Relaxed structures: amorphous Co50Fe23B14W13

A learned potential made each cell by melting and quenching, and DFT then relaxed it at 0 K.

A cell of the glass, with its volume free (14 B, 50 Co, 23 Fe and 13 W atoms), relaxed in r2SCAN:
100
Lattice="10.3568 0 0 0 10.3568 0 0 0 10.3568" pbc="T T T"
Co 3.072 5.794 0.1
Fe 7.068 6.222 0.088
Co 2.96 1.436 0.196
Co 7.376 1.899 0.28
Co 7.962 8.394 0.293
Co 5.353 8.412 0.42
Co 9.482 6.566 0.625
B 1.268 6.772 0.572
W 0.733 4.496 0.694
B 5.091 6.261 0.898
Co 5.145 0.622 0.986
Fe 3.208 9.566 0.993
Co 3.045 3.545 1.124
Co 9.679 10.319 1.323
Co 6.694 4.417 1.519
Co 0.928 8.502 1.546
Fe 7.211 10.096 1.662
Co 5.099 2.793 1.787
B 1.579 0 1.867
W 0.836 2.045 1.859
Fe 3.511 7.392 1.884
Co 8.797 3.205 2.028
B 2.41 5.494 1.998
B 7.102 1.866 2.152
Fe 6.311 7.292 2.404
Co 8.128 5.862 2.596
W 0.338 6.167 2.716
Fe 4.853 9.354 2.712
W 4.454 5.138 2.829
W 8.937 8.405 2.751
W 3.247 1.313 2.876
B 0.113 3.999 2.875
Co 2.183 3.935 3.326
Co 5.827 1.01 3.371
Co 8.54 0.997 3.418
Co 2.607 9.169 3.486
Fe 6.951 3.215 3.643
B 0.662 8.201 3.624
Co 0.388 10.26 3.567
Co 2.289 6.857 4.046
Fe 6.813 9.289 3.968
Co 0.194 2.544 4.185
Co 8.98 4.587 4.33
W 4.752 7.505 4.583
Fe 6.217 5.172 4.723
Co 7.561 7.091 4.732
W 4.616 2.817 4.753
B 8.615 2.577 4.867
Co 0.937 4.983 5.049
Co 9.935 6.939 4.978
Fe 2.197 0.621 5.162
Co 8.875 9.282 5.216
Co 4.517 10.192 5.176
Co 3.53 5.139 5.351
W 7.066 1.077 5.497
Co 2.153 2.862 5.495
B 3.043 8.681 5.488
Fe 0.873 8.852 5.594
Fe 9.936 0.959 5.746
Co 7.274 3.54 6.17
Co 6.542 8.666 6.2
Co 9.904 3.529 6.347
Fe 8.3 5.678 6.47
Fe 2.101 6.938 6.467
Co 5.722 6.344 6.682
B 5.596 2.098 6.771
Co 3.588 1.7 7.1
Co 1.844 4.408 7.103
Fe 9.351 7.807 7.143
Co 4.409 8.234 7.206
W 4.755 4.052 7.27
Co 5.521 0.131 7.39
W 2.503 9.774 7.405
Fe 7.966 10.043 7.426
Fe 10.355 9.978 7.695
B 1.002 8.12 7.804
Fe 1.346 1.817 7.904
Co 9.259 1.849 7.884
B 8.504 3.985 7.873
Co 3.417 5.914 8.018
Co 7.065 2.232 8.193
Co 6.824 4.927 8.378
Fe 7.176 7.778 8.434
Fe 0.115 3.876 8.619
Co 9.005 6.013 8.746
Fe 1.024 6.121 8.781
Co 2.77 3.632 9.077
Co 5.084 6.836 9.147
Co 4.103 10.106 9.215
W 4.906 2.164 9.278
W 2.595 8.062 9.481
Fe 6.51 10.194 9.52
Co 8.799 0.118 9.56
Fe 10.21 8.352 9.639
B 6.591 3.554 9.889
B 1.365 2.531 10.027
Co 4.951 4.589 10.012
Co 1.108 0.131 10.056
Co 8.507 4.109 10.114
Co 9.753 2.114 10.248

A cell of the glass, with its volume free (14 B, 50 Co, 23 Fe and 13 W atoms), relaxed in r2SCAN:
100
Lattice="10.3129 0 0 0 10.3129 0 0 0 10.3129" pbc="T T T"
Co 6.071 10.287 0.097
B 9.969 0.305 0.193
Co 7.316 5.999 0.225
B 8.531 7.701 0.386
Co 0.163 8.591 0.686
Co 0.114 2.188 0.815
Fe 1.35 4.217 0.934
Co 8.248 9.733 0.862
Co 9.688 6.104 1.092
Fe 1.668 6.569 1.064
Co 3.777 3.428 1.207
B 2.153 8.826 1.212
Co 5.697 1.92 1.419
Co 3.876 10.03 1.417
Fe 5.313 5.463 1.479
Co 3.798 7.5 1.528
W 6.308 8.101 1.523
Fe 2.218 1.542 1.667
Fe 8.241 1.748 1.703
Fe 7.187 4.011 1.996
Co 0.328 0.044 2.148
Fe 9.496 4.046 2.524
Co 8.954 8.198 2.484
Co 6.542 0.053 2.604
Co 7.634 6.219 2.568
Co 3.116 5.342 2.665
B 0.842 5.435 2.695
Fe 0.94 7.668 2.949
B 8.563 10.19 3.007
Co 1.64 3.385 3.095
W 4.158 1.369 3.279
Co 4.756 8.936 3.344
Fe 2.417 9.547 3.4
Co 4.989 3.924 3.46
Co 5.304 6.615 3.554
W 9.738 1.804 3.7
W 6.826 2.261 3.841
W 9.491 6.269 4.141
Co 2.997 7.343 4.142
Co 1.718 1.295 4.21
W 7.211 8.246 4.236
Co 10.117 9.562 4.293
Fe 7.112 4.907 4.357
Fe 1.791 5.37 4.739
Fe 5.737 0.024 4.898
Co 8.122 0.366 5.071
B 4.977 2.269 5.138
Co 3.187 3.266 5.069
Fe 10.212 3.917 5.1
Co 4.191 5.527 5.274
Co 0.854 7.678 5.345
Co 8.27 2.811 5.725
Co 3.704 0.686 5.755
W 4.464 8.365 5.761
Co 6.284 6.635 5.946
Fe 1.657 9.786 5.96
B 2.101 1.884 6.061
Co 5.775 3.919 6.08
Co 0.104 1.575 6.156
Co 8.804 7.545 6.305
Co 6.317 1.53 6.495
Fe 8.123 5.2 6.571
Co 0.116 5.724 6.594
Co 9.68 9.655 6.636
W 2.581 6.741 6.927
Fe 7.015 9.095 6.864
Co 1.616 3.601 7.062
Fe 4.141 2.429 7.292
Co 8.332 1.034 7.457
Co 3.799 4.73 7.543
B 7.248 7.077 7.594
Fe 9.65 3.515 7.65
Co 0.521 7.871 7.732
Co 2.921 9.098 7.783
Fe 2.3 1.072 7.906
Co 7.394 3.344 7.932
Co 5.06 10.12 7.863
Co 4.915 7.387 7.952
B 0.991 9.773 8.18
W 6.103 5.319 8.495
Fe 0.127 1.401 8.727
Co 8.864 6.353 8.668
B 7.076 10.196 8.692
Co 6.023 1.775 8.79
W 1.048 5.458 8.895
Fe 9.174 9.285 8.926
B 4.587 3.534 9.172
Co 2.522 3.22 9.299
Co 6.994 8.171 9.302
B 0.545 3.328 9.413
Co 2.1 7.843 9.58
Fe 8.184 1.48 9.72
B 0.039 7.277 9.665
Fe 4.306 8.754 9.792
W 3.935 1.323 9.879
W 3.556 5.629 9.879
Co 1.742 0.002 10.123
W 8.899 4.059 10.139
B 5.428 6.902 10.1
Co 6.298 3.558 10.269

A cell of the glass, with its volume free (14 B, 50 Co, 23 Fe and 13 W atoms), relaxed in r2SCAN:
100
Lattice="10.3449 0 0 0 10.3449 0 0 0 10.3449" pbc="T T T"
Co 3.892 3.147 0.207
Co 7.281 10.067 0.212
Co 8.985 3.264 0.309
B 3.889 5.29 0.277
Fe 5.6 1.45 0.405
Fe 9.128 8.403 0.41
Co 5.485 6.523 0.478
Co 0.781 7.014 0.546
B 1.345 0.059 0.564
Fe 1.37 2.285 0.585
Fe 4.726 8.961 0.594
Co 6.462 3.901 0.705
Fe 9.733 0.757 0.839
Fe 2.163 4.727 1.219
Fe 3.179 6.997 1.273
Co 7.135 7.923 1.628
Co 7.665 1.759 1.716
Co 10.33 4.585 1.763
B 3.965 1.113 1.868
B 6.8 5.816 1.899
Co 8.914 6.328 1.856
Co 0.537 9.08 1.939
Fe 4.674 4.901 2.121
Co 1.876 0.903 2.345
B 1.425 3.011 2.441
Co 8.417 9.897 2.38
W 5.874 10.154 2.492
Fe 3.118 9.087 2.609
Fe 5.587 2.421 2.734
Co 9.905 2.497 2.722
Co 3.38 2.978 2.739
Fe 0.94 6.779 2.761
Co 5.237 7.377 2.833
W 7.772 4.042 2.936
Co 1.618 4.605 3.566
Co 9.116 8.114 3.689
B 7.074 8.57 3.661
Co 7.384 6.434 3.812
Fe 3.282 6.752 3.847
Co 3.792 0.689 3.863
W 10.134 0.368 4.004
Co 9.704 5.112 4.118
Co 5.362 4.591 4.219
B 2.004 10.327 4.209
B 5.632 0.976 4.427
Co 1.087 8.563 4.367
W 1.842 2.24 4.615
Co 5.295 9.102 4.67
Co 6.756 2.659 4.769
W 7.654 0.232 4.881
Fe 1.312 6.375 5.123
Co 4.4 2.512 5.239
W 9.323 2.71 5.21
B 0.815 4.189 5.393
W 5.335 6.654 5.5
Fe 3.18 8.941 5.454
W 3.125 4.548 5.623
Co 7.309 8.158 5.737
W 7.603 4.811 5.785
W 9.347 6.845 5.889
Co 1.358 0.237 6.216
Fe 9.476 9.31 6.245
Co 5.186 0.51 6.363
Co 5.46 4.092 6.735
Co 3.142 6.903 6.709
Co 1.15 8.141 6.738
Co 1.127 2.743 6.925
Co 7.313 2.262 6.95
Co 9.577 1.14 7.184
Co 3.217 1.502 7.182
Co 5.211 8.543 7.151
W 0.946 5.324 7.372
B 4.444 5.656 7.415
W 7.245 10.205 7.587
Co 6.434 6.361 7.739
Fe 9.375 3.408 7.866
Co 8.849 5.711 7.936
Fe 2.976 9.496 7.89
B 0.558 9.665 7.865
Co 3.168 3.949 7.992
Co 8.182 7.961 8.028
Fe 5.132 2.328 8.402
B 2.16 7.58 8.351
W 7.179 4.081 8.651
Fe 0.009 7.627 8.68
Co 1.201 0.871 8.91
Co 5.108 10.313 8.885
B 2.721 2.285 9.022
Co 4.21 7.378 8.986
Co 9.298 9.999 9.027
Co 4.986 4.881 9.12
Co 1.058 3.543 9.163
Co 7.763 1.724 9.324
B 9.873 1.891 9.298
Fe 2.327 5.849 9.351
Co 6.467 8.244 9.436
Fe 10.024 5.287 9.888
Fe 7.697 6.178 10.114
Co 2.132 8.718 10.13
Fe 3.269 0.597 10.272

A cell of the glass, with its volume free (14 B, 50 Co, 23 Fe and 13 W atoms), relaxed in r2SCAN:
100
Lattice="10.3252 0 0 0 10.3252 0 0 0 10.3252" pbc="T T T"
Fe 4.987 1.21 0.013
Co 9.521 6.796 0.001
B 7.001 1.98 0.096
W 7.322 5.699 0.271
Co 0.905 10.098 0.266
Co 7.228 0.012 0.398
B 5.065 5.268 0.476
Co 0.477 1.985 0.635
W 9.714 4.397 0.827
Co 5.208 7.4 0.828
Fe 1.252 6.36 0.972
Fe 7.662 8.211 1.019
B 9.253 0.015 1.097
Fe 1.78 3.799 1.136
Co 6.478 3.539 1.152
Co 2.53 8.617 1.236
Fe 4.193 3.242 1.269
Co 8.587 2.063 1.447
Co 2.615 1.111 1.482
Fe 4.876 9.691 1.59
Co 3.376 5.76 1.748
Co 10.037 8.522 1.744
Co 6.297 1.415 2.213
Fe 9.225 6.344 2.443
Co 0.403 0.443 2.564
W 5.909 5.643 2.616
Co 8.008 4.227 2.686
Fe 7.991 10.145 2.929
Co 0.309 2.958 2.988
Fe 4.204 7.697 2.982
Co 1.162 5.317 3.141
Co 6.677 7.925 3.065
Co 4.227 1.369 3.191
Co 2.866 3.519 3.216
Co 2.985 9.798 3.343
W 1.503 7.779 3.39
B 8.647 8.036 3.387
Co 5.257 3.52 3.56
Co 8.593 2.084 3.751
B 7.795 6.382 4.128
Co 3.611 5.618 4.171
Co 1.898 1.694 4.322
W 5.432 9.639 4.31
B 10.205 1.011 4.446
Co 9.792 9.322 4.391
B 1.302 10.053 4.367
Co 6.414 1.669 4.553
W 9.471 4.601 4.579
Fe 6.97 4.375 4.887
Fe 5.771 6.644 4.984
Fe 9.791 7.03 5.007
Co 3.67 8.033 5.212
Fe 4.11 2.328 5.348
Fe 1.811 3.99 5.296
Fe 7.621 8.506 5.349
B 4.793 4.464 5.417
Fe 1.681 6.332 5.516
Co 8.186 0.485 5.61
B 8.087 2.674 5.601
Co 3.207 0.182 5.676
Co 10.174 2.583 5.718
Co 1.429 8.604 5.86
Co 0.668 0.419 6.301
Co 8.031 6.344 6.427
Co 5.788 0.083 6.598
Fe 6.237 2.582 6.695
Co 10.269 4.968 6.781
Co 2.077 2.277 6.891
W 4.023 6.235 6.876
Co 5.904 7.963 6.94
Fe 9.483 8.966 6.91
Co 6.034 4.975 6.96
Co 8.298 3.959 7.114
Fe 3.842 3.685 7.286
B 2.23 7.461 7.322
Co 3.683 9.049 7.434
Co 8.863 1.708 7.459
B 2.466 0.42 7.662
Co 1.969 5.336 7.708
Co 4.312 1.315 7.87
Co 7.603 9.659 7.969
W 0.133 6.965 8.07
Fe 1.335 9.126 8.3
B 7.25 5.2 8.454
Co 0.759 1.088 8.61
Co 6.664 1.297 8.569
Co 7.744 7.343 8.618
W 0.423 3.575 8.825
B 9.019 5.212 8.932
Co 5.438 6.358 8.951
W 5.553 3.634 9.162
W 5.467 8.989 9.23
W 3.06 7.383 9.43
Fe 2.767 2.232 9.539
Co 8.101 3.388 9.462
Fe 9.321 9.061 9.532
Fe 8.969 1.14 9.604
W 3.149 4.771 9.637
Co 3.135 10.159 9.655
B 0.881 8.057 10.107
